Relaxed structures from a DFT study of 2,2,6,6-tetramethyl-3,5-heptanedione (enol) adsorbed on 4H-SiC(0001), with one OH on each top Si atom

They can include metastable forms and reference structures, such as a clean host or a free molecule. Learned potentials proposed many of the starting structures, and made any amorphous part.

A slab (C99H64O24Si88), relaxed in r2SCAN+rVV10 with the first 66 atoms held:
275
Lattice="14.0911 0 0 -4.026 12.7843 0 0 0 35" pbc="T T F"
H 0 0 5
H 3.02 0.581 5
H 6.039 1.162 5
H 9.059 1.743 5
H 12.078 2.324 5
H 1.007 2.905 5
H 4.026 3.486 5
H 7.046 4.067 5
H 10.065 4.649 5
H -1.006 5.23 5
H 2.013 5.811 5
H 5.033 6.392 5
H 8.052 6.973 5
H 11.072 7.554 5
H 0 8.135 5
H 3.02 8.716 5
H 6.039 9.297 5
H 9.059 9.879 5
H -2.013 10.46 5
H 1.007 11.041 5
H 4.026 11.622 5
H 7.046 12.203 5
C 0 0 6.098
C 3.019 0.581 6.098
C 6.039 1.162 6.098
C 9.059 1.743 6.098
C 12.078 2.324 6.098
C 1.006 2.906 6.098
C 4.026 3.487 6.098
C 7.045 4.068 6.098
C 10.065 4.649 6.098
C -1.006 5.23 6.098
C 2.013 5.811 6.098
C 5.032 6.392 6.098
C 8.052 6.973 6.098
C 11.072 7.554 6.098
C 0 8.136 6.098
C 3.019 8.717 6.098
C 6.039 9.298 6.098
C 9.059 9.879 6.098
C -2.013 10.46 6.098
C 1.006 11.041 6.098
C 4.026 11.622 6.098
C 7.045 12.203 6.098
Si 9.394 0 6.729
Si 12.414 0.581 6.729
Si 1.342 1.162 6.729
Si 4.362 1.743 6.729
Si 7.381 2.324 6.729
Si 10.4 2.906 6.729
Si -0.671 3.487 6.729
Si 2.349 4.068 6.729
Si 5.368 4.649 6.729
Si 8.387 5.23 6.729
Si 11.407 5.811 6.729
Si 0.336 6.392 6.729
Si 3.355 6.973 6.729
Si 6.375 7.554 6.729
Si 9.394 8.136 6.729
Si -1.677 8.717 6.729
Si 1.342 9.298 6.729
Si 4.362 9.879 6.729
Si 7.381 10.46 6.729
Si 10.4 11.041 6.729
Si -0.671 11.622 6.729
Si 2.349 12.203 6.729
C 9.395 -0.001 8.617
C 12.413 0.582 8.617
C 1.343 1.161 8.616
C 4.361 1.744 8.617
C 7.382 2.324 8.617
C 10.4 2.906 8.617
C -0.67 3.486 8.617
C 2.348 4.069 8.617
C 5.369 4.648 8.617
C 8.387 5.231 8.617
C 11.407 5.81 8.616
C 0.335 6.393 8.617
C 3.356 6.972 8.617
C 6.374 7.555 8.617
C 9.395 8.135 8.617
C -1.677 8.717 8.617
C 1.343 9.297 8.617
C 4.361 9.879 8.617
C 7.381 10.459 8.617
C 10.4 11.041 8.617
C -0.67 11.621 8.617
C 2.348 12.204 8.617
Si -0.001 0.001 9.245
Si 3.02 0.58 9.245
Si 6.038 1.163 9.245
Si 9.059 1.742 9.245
Si 12.077 2.325 9.245
Si 1.007 2.904 9.245
Si 4.025 3.488 9.246
Si 7.046 4.067 9.245
Si 10.064 4.65 9.245
Si -1.006 5.229 9.245
Si 2.012 5.812 9.247
Si 5.033 6.391 9.246
Si 8.05 6.974 9.245
Si 11.072 7.553 9.245
Si 0 8.136 9.247
Si 3.02 8.715 9.247
Si 6.038 9.298 9.246
Si 9.059 9.877 9.245
Si -2.014 10.461 9.245
Si 1.007 11.039 9.246
Si 4.025 11.623 9.246
Si 7.046 12.202 9.245
C 14.089 0.002 11.128
C 3.023 0.578 11.127
C 6.037 1.164 11.127
C 9.062 1.74 11.129
C 12.076 2.327 11.128
C 1.01 2.901 11.127
C 4.024 3.49 11.129
C 7.049 4.064 11.128
C 10.062 4.651 11.128
C -1.004 5.226 11.127
C 2.01 5.814 11.13
C 5.035 6.388 11.13
C 8.049 6.976 11.128
C 11.075 7.551 11.127
C 0 8.138 11.13
C 3.022 8.712 11.132
C 6.037 9.3 11.129
C 9.062 9.875 11.129
C -2.015 10.462 11.129
C 1.009 11.037 11.128
C 4.024 11.624 11.128
C 7.049 12.199 11.129
Si 7.713 0.584 11.764
Si 10.74 1.157 11.764
Si -0.34 1.747 11.762
Si 2.688 2.32 11.763
Si 5.701 2.909 11.762
Si 8.727 3.481 11.763
Si 11.738 4.072 11.762
Si 0.674 4.643 11.762
Si 3.686 5.234 11.766
Si 6.714 5.806 11.765
Si 9.725 6.396 11.762
Si -1.338 6.969 11.762
Si 1.675 7.557 11.772
Si 4.701 8.13 11.767
Si 7.713 8.72 11.764
Si 10.74 9.292 11.763
Si -0.339 9.882 11.765
Si 2.688 10.455 11.764
Si 5.7 11.044 11.764
Si 8.727 11.617 11.763
Si -2.352 12.208 11.762
Si 0.675 12.779 11.762
C 7.703 0.588 13.655
C 10.743 1.146 13.656
C -0.35 1.75 13.653
C 2.691 2.309 13.656
C 5.692 2.912 13.652
C 8.73 3.47 13.655
C 11.727 4.075 13.654
C 0.675 4.631 13.65
C 3.676 5.237 13.659
C 6.716 5.795 13.657
C 9.714 6.4 13.653
C -1.335 6.958 13.651
C 1.666 7.56 13.669
C 4.705 8.119 13.659
C 7.704 8.724 13.655
C 10.743 9.28 13.655
C -0.349 9.885 13.657
C 2.691 10.445 13.653
C 5.691 11.048 13.656
C 8.731 11.605 13.656
C -2.362 12.212 13.652
C 0.677 12.769 13.653
Si 14.071 0.006 14.262
Si 3.024 0.558 14.263
Si 6.019 1.167 14.263
Si 9.062 1.72 14.264
Si 12.057 2.331 14.263
Si 1.009 2.883 14.261
Si 4.01 3.49 14.261
Si 7.049 4.044 14.263
Si 10.043 4.655 14.263
Si -1.004 5.208 14.257
Si 1.991 5.81 14.277
Si 5.035 6.369 14.266
Si 8.031 6.979 14.265
Si 11.077 7.529 14.261
Si -0.021 8.14 14.271
Si 3.025 8.698 14.273
Si 6.02 9.303 14.265
Si 9.064 9.855 14.264
Si -2.033 10.467 14.259
Si 1.012 11.02 14.264
Si 4.006 11.627 14.266
Si 7.05 12.18 14.264
O 13.948 0.003 15.913
O 2.997 0.433 15.914
O 5.894 1.158 15.912
O 9.038 1.6 15.914
O 11.935 2.327 15.914
O 0.98 2.742 15.911
O 3.907 3.47 15.911
O 7.02 3.92 15.913
O 9.919 4.649 15.913
O -1.029 5.097 15.908
O 1.822 5.71 15.91
O 4.993 6.236 15.914
O 7.911 6.973 15.914
O 11.059 7.399 15.912
O -0.168 8.103 15.916
O 3.002 8.611 15.917
O 5.902 9.293 15.915
O 9.042 9.732 15.914
O -2.171 10.48 15.908
O 0.972 10.906 15.907
O 3.89 11.619 15.914
O 7.028 12.059 15.914
H 3.85 0.658 16.319
H 0.21 0.815 16.31
H 9.885 1.841 16.319
H 6.249 1.964 16.319
H 1.825 2.988 16.32
H 12.288 3.137 16.316
H 7.864 4.167 16.322
H 4.306 4.255 16.319
H -0.18 5.37 16.294
H 10.272 5.46 16.312
H 5.816 6.513 16.344
H -2.16 7.568 16.303
H 8.266 7.781 16.318
H 3.853 8.829 16.327
H 9.891 9.976 16.316
H 6.255 10.1 16.322
H 1.818 11.084 16.344
H -1.832 11.301 16.3
H 7.877 12.3 16.317
H 4.24 12.427 16.32
H 0.277 8.828 16.385
H 2.267 6.34 16.502
H -2.073 9.107 17.906
H 2.755 4.375 17.992
H 0.255 4.189 18.112
H -0.39 11.016 18.07
H 1.827 8.325 18.184
O 2.313 6.925 18.381
O 1.176 9.105 18.372
C -2.132 9.062 18.994
C 2.789 4.37 19.081
C 0.297 4.256 19.201
C 1.443 6.475 19.174
C 0.288 8.613 19.207
C -0.53 10.979 19.15
H -2.364 8.039 19.296
H -2.954 9.709 19.312
H 2.848 3.334 19.422
H 3.696 4.891 19.388
H -1.367 11.626 19.421
H 0.34 3.237 19.593
H -0.628 4.716 19.554
C 0.38 7.305 19.629
C -0.82 9.556 19.63
H 0.375 11.377 19.613
C 1.542 5.031 19.66
H -0.361 6.914 20.309
C 1.617 5.025 21.195
C -0.955 9.546 21.159
H 1.737 3.998 21.546
H 2.469 5.608 21.548
H -1.232 8.562 21.537
H -1.734 10.251 21.455
H 0.713 5.433 21.65
H -0.021 9.846 21.638

A slab (C99H64O24Si88), relaxed in r2SCAN+rVV10 with the first 66 atoms held:
275
Lattice="14.0911 0 0 -4.026 12.7843 0 0 0 35" pbc="T T F"
H 0 0 5
H 3.02 0.581 5
H 6.039 1.162 5
H 9.059 1.743 5
H 12.078 2.324 5
H 1.007 2.905 5
H 4.026 3.486 5
H 7.046 4.067 5
H 10.065 4.649 5
H -1.006 5.23 5
H 2.013 5.811 5
H 5.033 6.392 5
H 8.052 6.973 5
H 11.072 7.554 5
H 0 8.135 5
H 3.02 8.716 5
H 6.039 9.297 5
H 9.059 9.879 5
H -2.013 10.46 5
H 1.007 11.041 5
H 4.026 11.622 5
H 7.046 12.203 5
C 0 0 6.098
C 3.019 0.581 6.098
C 6.039 1.162 6.098
C 9.059 1.743 6.098
C 12.078 2.324 6.098
C 1.006 2.906 6.098
C 4.026 3.487 6.098
C 7.045 4.068 6.098
C 10.065 4.649 6.098
C -1.006 5.23 6.098
C 2.013 5.811 6.098
C 5.032 6.392 6.098
C 8.052 6.973 6.098
C 11.072 7.554 6.098
C 0 8.136 6.098
C 3.019 8.717 6.098
C 6.039 9.298 6.098
C 9.059 9.879 6.098
C -2.013 10.46 6.098
C 1.006 11.041 6.098
C 4.026 11.622 6.098
C 7.045 12.203 6.098
Si 9.394 0 6.729
Si 12.414 0.581 6.729
Si 1.342 1.162 6.729
Si 4.362 1.743 6.729
Si 7.381 2.324 6.729
Si 10.4 2.906 6.729
Si -0.671 3.487 6.729
Si 2.349 4.068 6.729
Si 5.368 4.649 6.729
Si 8.387 5.23 6.729
Si 11.407 5.811 6.729
Si 0.336 6.392 6.729
Si 3.355 6.973 6.729
Si 6.375 7.554 6.729
Si 9.394 8.136 6.729
Si -1.677 8.717 6.729
Si 1.342 9.298 6.729
Si 4.362 9.879 6.729
Si 7.381 10.46 6.729
Si 10.4 11.041 6.729
Si -0.671 11.622 6.729
Si 2.349 12.203 6.729
C 9.395 -0.001 8.617
C 12.413 0.582 8.617
C 1.343 1.161 8.616
C 4.361 1.744 8.617
C 7.382 2.324 8.617
C 10.4 2.906 8.617
C -0.67 3.486 8.617
C 2.348 4.069 8.617
C 5.369 4.648 8.617
C 8.387 5.231 8.617
C 11.408 5.81 8.616
C 0.335 6.393 8.617
C 3.356 6.972 8.617
C 6.374 7.555 8.617
C 9.395 8.134 8.617
C -1.677 8.717 8.617
C 1.343 9.297 8.617
C 4.361 9.879 8.617
C 7.382 10.459 8.617
C 10.4 11.041 8.617
C -0.67 11.621 8.617
C 2.348 12.204 8.617
Si -0.001 0.001 9.245
Si 3.021 0.58 9.245
Si 6.038 1.163 9.245
Si 9.059 1.742 9.245
Si 12.077 2.325 9.245
Si 1.008 2.904 9.245
Si 4.025 3.488 9.246
Si 7.047 4.066 9.245
Si 10.064 4.65 9.245
Si -1.006 5.229 9.245
Si 2.012 5.812 9.247
Si 5.033 6.39 9.246
Si 8.051 6.974 9.245
Si 11.073 7.553 9.245
Si 0 8.136 9.247
Si 3.02 8.714 9.247
Si 6.038 9.298 9.245
Si 9.059 9.877 9.245
Si -2.014 10.46 9.245
Si 1.007 11.039 9.245
Si 4.025 11.623 9.245
Si 7.046 12.202 9.245
C -0.002 0.002 11.127
C 3.023 0.578 11.128
C 6.038 1.164 11.128
C 9.062 1.74 11.129
C 12.076 2.327 11.128
C 1.01 2.901 11.127
C 4.024 3.489 11.129
C 7.05 4.064 11.128
C 10.063 4.651 11.128
C -1.004 5.227 11.127
C 2.011 5.814 11.131
C 5.036 6.388 11.129
C 8.05 6.975 11.129
C 11.076 7.55 11.128
C 0 8.137 11.132
C 3.023 8.712 11.131
C 6.037 9.3 11.128
C 9.062 9.875 11.127
C -2.015 10.462 11.128
C 1.009 11.037 11.128
C 4.025 11.625 11.128
C 7.049 12.199 11.128
Si 7.713 0.584 11.764
Si 10.741 1.157 11.763
Si -0.339 1.747 11.761
Si 2.688 2.319 11.764
Si 5.701 2.909 11.762
Si 8.728 3.481 11.764
Si 11.739 4.072 11.762
Si 0.675 4.643 11.762
Si 3.686 5.234 11.766
Si 6.714 5.806 11.764
Si 9.727 6.396 11.764
Si -1.336 6.968 11.765
Si 1.675 7.557 11.773
Si 4.702 8.13 11.765
Si 7.713 8.72 11.763
Si 10.741 9.291 11.762
Si -0.339 9.881 11.766
Si 2.688 10.455 11.763
Si 5.7 11.044 11.763
Si 8.728 11.616 11.763
Si -2.352 12.207 11.762
Si 0.675 12.779 11.763
C 0.676 4.63 13.648
C 7.704 0.588 13.656
C 10.744 1.145 13.655
C -0.35 1.75 13.652
C 2.691 2.308 13.657
C 5.692 2.911 13.652
C 8.731 3.47 13.656
C 11.728 4.075 13.654
C 3.677 5.236 13.659
C 6.717 5.794 13.657
C 9.716 6.4 13.656
C -1.333 6.958 13.657
C 1.667 7.56 13.671
C 4.707 8.118 13.655
C 7.704 8.723 13.654
C 10.743 9.279 13.652
C -0.349 9.885 13.658
C 2.692 10.446 13.651
C 5.691 11.048 13.655
C 8.731 11.605 13.655
C -2.362 12.211 13.653
C 0.678 12.768 13.654
Si 14.071 0.005 14.262
Si 3.025 0.557 14.264
Si 6.02 1.166 14.264
Si 9.063 1.72 14.264
Si 12.058 2.33 14.262
Si 1.009 2.882 14.261
Si 4.01 3.49 14.262
Si 7.05 4.044 14.263
Si 10.045 4.655 14.264
Si -1.002 5.206 14.26
Si 1.992 5.809 14.276
Si 5.036 6.369 14.265
Si 8.032 6.979 14.265
Si 11.078 7.531 14.264
Si -0.018 8.141 14.276
Si 3.029 8.699 14.269
Si 6.021 9.303 14.262
Si 9.064 9.855 14.262
Si -2.035 10.465 14.259
Si 1.013 11.019 14.263
Si 4.006 11.627 14.265
Si 7.05 12.179 14.263
O 13.947 0.003 15.912
O 3.002 0.431 15.915
O 5.896 1.16 15.914
O 9.039 1.6 15.914
O 11.935 2.326 15.913
O 0.979 2.739 15.912
O 3.905 3.469 15.912
O 7.022 3.92 15.913
O 9.922 4.649 15.914
O -1.015 5.085 15.911
O 1.815 5.7 15.906
O 4.994 6.237 15.912
O 7.91 6.975 15.914
O 11.059 7.41 15.915
O -0.156 8.122 15.924
O 3.026 8.628 15.912
O 5.904 9.293 15.913
O 9.042 9.732 15.912
O -2.184 10.463 15.906
O 0.976 10.899 15.908
O 3.892 11.619 15.913
O 7.028 12.058 15.913
H 3.856 0.661 16.315
H 0.207 0.817 16.308
H 9.888 1.84 16.318
H 6.248 1.97 16.316
H 1.826 2.975 16.319
H 12.294 3.133 16.314
H 7.867 4.165 16.321
H 4.291 4.259 16.323
H -0.148 5.325 16.282
H 10.277 5.458 16.316
H 5.818 6.513 16.342
H -2.173 7.632 16.309
H 8.267 7.783 16.316
H 3.89 8.835 16.303
H 9.895 9.971 16.31
H 6.255 10.101 16.319
H 1.83 11.04 16.343
H -1.835 11.271 16.313
H 7.878 12.296 16.316
H 4.238 12.429 16.318
H 0.252 8.887 16.362
H 2.271 6.304 16.521
H 2.552 4.366 17.92
H -0.411 10.82 18.032
H 2.062 8.421 18.08
O 2.45 6.943 18.276
O 1.543 9.247 18.375
H 0.099 4.551 18.481
H -1.628 9.651 18.562
C -0.972 10.459 18.895
C 2.785 4.367 18.984
H 3.788 4.781 19.102
H 2.789 3.336 19.342
C 1.733 6.62 19.255
H -1.595 11.271 19.276
C 0.834 8.874 19.422
C 0.358 4.568 19.542
H 1.482 11.496 19.54
C 1.752 5.178 19.761
H 0.354 3.536 19.903
C 0.894 7.584 19.892
C -0.016 9.981 20
H -0.418 5.119 20.076
C 0.915 11.138 20.399
H 0.294 7.3 20.74
H 0.319 11.964 20.792
H -1.509 8.717 20.958
C -0.817 9.521 21.214
H 1.62 10.826 21.174
C 2.098 5.164 21.256
H 3.068 5.631 21.439
H 2.149 4.13 21.604
H -1.406 10.358 21.593
H 1.351 5.683 21.858
H -0.166 9.179 22.021

A slab (C99H64O24Si88), relaxed in r2SCAN+rVV10 with the first 66 atoms held:
275
Lattice="14.0911 0 0 -4.026 12.7843 0 0 0 35" pbc="T T F"
H 0 0 5
H 3.02 0.581 5
H 6.039 1.162 5
H 9.059 1.743 5
H 12.078 2.324 5
H 1.007 2.905 5
H 4.026 3.486 5
H 7.046 4.067 5
H 10.065 4.649 5
H -1.006 5.23 5
H 2.013 5.811 5
H 5.033 6.392 5
H 8.052 6.973 5
H 11.072 7.554 5
H 0 8.135 5
H 3.02 8.716 5
H 6.039 9.297 5
H 9.059 9.879 5
H -2.013 10.46 5
H 1.007 11.041 5
H 4.026 11.622 5
H 7.046 12.203 5
C 0 0 6.098
C 3.019 0.581 6.098
C 6.039 1.162 6.098
C 9.059 1.743 6.098
C 12.078 2.324 6.098
C 1.006 2.906 6.098
C 4.026 3.487 6.098
C 7.045 4.068 6.098
C 10.065 4.649 6.098
C -1.006 5.23 6.098
C 2.013 5.811 6.098
C 5.032 6.392 6.098
C 8.052 6.973 6.098
C 11.072 7.554 6.098
C 0 8.136 6.098
C 3.019 8.717 6.098
C 6.039 9.298 6.098
C 9.059 9.879 6.098
C -2.013 10.46 6.098
C 1.006 11.041 6.098
C 4.026 11.622 6.098
C 7.045 12.203 6.098
Si 9.394 0 6.729
Si 12.414 0.581 6.729
Si 1.342 1.162 6.729
Si 4.362 1.743 6.729
Si 7.381 2.324 6.729
Si 10.4 2.906 6.729
Si -0.671 3.487 6.729
Si 2.349 4.068 6.729
Si 5.368 4.649 6.729
Si 8.387 5.23 6.729
Si 11.407 5.811 6.729
Si 0.336 6.392 6.729
Si 3.355 6.973 6.729
Si 6.375 7.554 6.729
Si 9.394 8.136 6.729
Si -1.677 8.717 6.729
Si 1.342 9.298 6.729
Si 4.362 9.879 6.729
Si 7.381 10.46 6.729
Si 10.4 11.041 6.729
Si -0.671 11.622 6.729
Si 2.349 12.203 6.729
C 9.394 -0.001 8.617
C 12.413 0.582 8.616
C 1.343 1.161 8.616
C 4.361 1.744 8.617
C 7.381 2.323 8.617
C 10.399 2.906 8.617
C -0.67 3.486 8.616
C 2.349 4.068 8.617
C 5.369 4.648 8.617
C 8.386 5.23 8.617
C 11.408 5.81 8.617
C 0.335 6.393 8.617
C 3.355 6.973 8.617
C 6.374 7.555 8.617
C 9.395 8.135 8.616
C -1.678 8.717 8.617
C 1.343 9.297 8.617
C 4.361 9.88 8.617
C 7.382 10.459 8.616
C 10.4 11.042 8.617
C -0.67 11.621 8.616
C 2.348 12.204 8.618
Si -0.001 0.001 9.245
Si 3.02 0.58 9.245
Si 6.038 1.164 9.248
Si 9.058 1.742 9.246
Si 12.077 2.325 9.244
Si 1.007 2.904 9.245
Si 4.026 3.487 9.248
Si 7.045 4.065 9.247
Si 10.063 4.649 9.245
Si -1.006 5.229 9.245
Si 2.012 5.812 9.246
Si 5.033 6.391 9.245
Si 8.051 6.974 9.244
Si 11.073 7.553 9.245
Si -0.001 8.136 9.245
Si 3.02 8.716 9.245
Si 6.038 9.299 9.245
Si 9.059 9.877 9.245
Si -2.014 10.461 9.245
Si 1.007 11.04 9.246
Si 4.024 11.624 9.247
Si 7.046 12.202 9.245
C 14.088 0.002 11.128
C 3.022 0.577 11.127
C 6.036 1.166 11.132
C 9.06 1.739 11.13
C 12.076 2.327 11.127
C 1.01 2.901 11.127
C 4.025 3.488 11.132
C 7.047 4.063 11.131
C 10.063 4.651 11.128
C -1.003 5.226 11.128
C 2.011 5.813 11.129
C 5.035 6.389 11.128
C 8.05 6.976 11.126
C 11.075 7.551 11.127
C -0.002 8.138 11.128
C 3.022 8.713 11.128
C 6.037 9.3 11.128
C 9.062 9.875 11.128
C -2.016 10.462 11.128
C 1.009 11.037 11.128
C 4.023 11.626 11.131
C 7.049 12.199 11.127
Si 7.71 0.586 11.769
Si 10.74 1.157 11.761
Si -0.34 1.747 11.762
Si 2.688 2.318 11.764
Si 5.7 2.908 11.774
Si 8.727 3.482 11.765
Si 11.739 4.071 11.762
Si 0.675 4.643 11.763
Si 3.686 5.233 11.765
Si 6.715 5.806 11.76
Si 9.726 6.396 11.761
Si -1.337 6.967 11.763
Si 1.674 7.558 11.764
Si 4.701 8.131 11.762
Si 7.713 8.72 11.762
Si 10.74 9.292 11.763
Si -0.34 9.882 11.763
Si 2.687 10.455 11.765
Si 5.7 11.045 11.763
Si 8.727 11.617 11.763
Si -2.353 12.207 11.762
Si 0.674 12.779 11.765
C 6.718 5.797 13.647
C 7.7 0.59 13.664
C 10.744 1.145 13.651
C -0.35 1.75 13.654
C 2.69 2.306 13.652
C 5.69 2.913 13.673
C 8.73 3.471 13.657
C 11.729 4.075 13.653
C 0.678 4.631 13.655
C 3.676 5.238 13.658
C 9.717 6.4 13.652
C -1.335 6.956 13.655
C 1.663 7.562 13.656
C 4.703 8.12 13.653
C 7.703 8.724 13.655
C 10.742 9.28 13.654
C -0.351 9.886 13.654
C 2.69 10.444 13.657
C 5.69 11.048 13.655
C 8.729 11.605 13.655
C -2.364 12.21 13.653
C 0.677 12.768 13.653
Si 14.07 0.005 14.262
Si 3.022 0.556 14.264
Si 6.014 1.167 14.286
Si 9.064 1.721 14.26
Si 12.057 2.329 14.261
Si 1.011 2.88 14.264
Si 4.001 3.492 14.272
Si 7.051 4.051 14.271
Si 10.046 4.655 14.261
Si -1.001 5.205 14.263
Si 1.992 5.816 14.265
Si 5.04 6.37 14.258
Si 8.032 6.978 14.258
Si 11.076 7.531 14.262
Si -0.021 8.141 14.264
Si 3.023 8.694 14.263
Si 6.018 9.303 14.264
Si 9.062 9.855 14.263
Si -2.035 10.466 14.263
Si 1.008 11.019 14.264
Si 4.006 11.626 14.266
Si 7.049 12.18 14.261
O 2.99 0.426 15.911
O 5.849 1.076 15.921
O 9.062 1.597 15.908
O 11.926 2.32 15.912
O 0.982 2.754 15.912
O 3.838 3.459 15.912
O 7.032 3.975 15.917
O 9.932 4.66 15.912
O -1.028 5.08 15.913
O 1.857 5.805 15.914
O 5.037 6.258 15.904
O 7.914 6.965 15.91
O 11.051 7.407 15.912
O -0.146 8.134 15.914
O 2.997 8.567 15.912
O 5.9 9.298 15.915
O 9.037 9.732 15.913
O -2.164 10.457 15.912
O 0.969 10.884 15.912
O 3.893 11.6 15.916
O 7.024 12.062 15.913
O 9.915 12.782 15.912
H 3.842 0.655 16.318
H 0.22 0.797 16.319
H 9.931 1.795 16.294
H 1.835 2.986 16.316
H 12.284 3.124 16.319
H 7.867 4.254 16.323
H -0.176 5.31 16.317
H 10.296 5.468 16.308
H 5.92 6.395 16.283
H 2.193 6.614 16.329
H -2.193 7.65 16.317
H 8.273 7.77 16.316
H 3.835 8.832 16.323
H 0.214 8.939 16.318
H 9.884 9.976 16.318
H 6.256 10.107 16.314
H 1.788 11.182 16.336
H -1.797 11.26 16.317
H 7.876 12.299 16.315
H 4.283 12.384 16.331
H 4.152 4.244 16.388
H 6.173 1.781 16.505
H 3.797 6.898 17.877
H 8.119 0.955 18.032
H 9.357 3.232 17.968
H 6.236 7.575 18.113
H 4.983 3.486 18.314
O 6.039 2.486 18.448
O 4.541 4.417 18.475
C 3.722 6.902 18.963
C 8.164 0.99 19.12
C 6.881 3.133 19.127
C 9.375 3.185 19.058
C 5.444 5.09 19.149
C 6.139 7.495 19.197
H 2.914 6.23 19.254
H 3.47 7.912 19.293
H 9.084 0.501 19.448
H 10.286 2.664 19.362
H 9.43 4.207 19.438
H 7.312 0.433 19.511
C 6.643 4.492 19.476
C 8.151 2.436 19.607
C 5.052 6.486 19.592
H 7.113 7.232 19.611
H 5.866 8.482 19.578
H 7.372 5.041 20.051
C 8.177 2.46 21.143
C 4.909 6.462 21.125
H 4.165 5.726 21.436
H 9.066 1.933 21.497
H 8.21 3.477 21.535
H 4.584 7.445 21.472
H 7.299 1.961 21.558
H 5.855 6.22 21.611
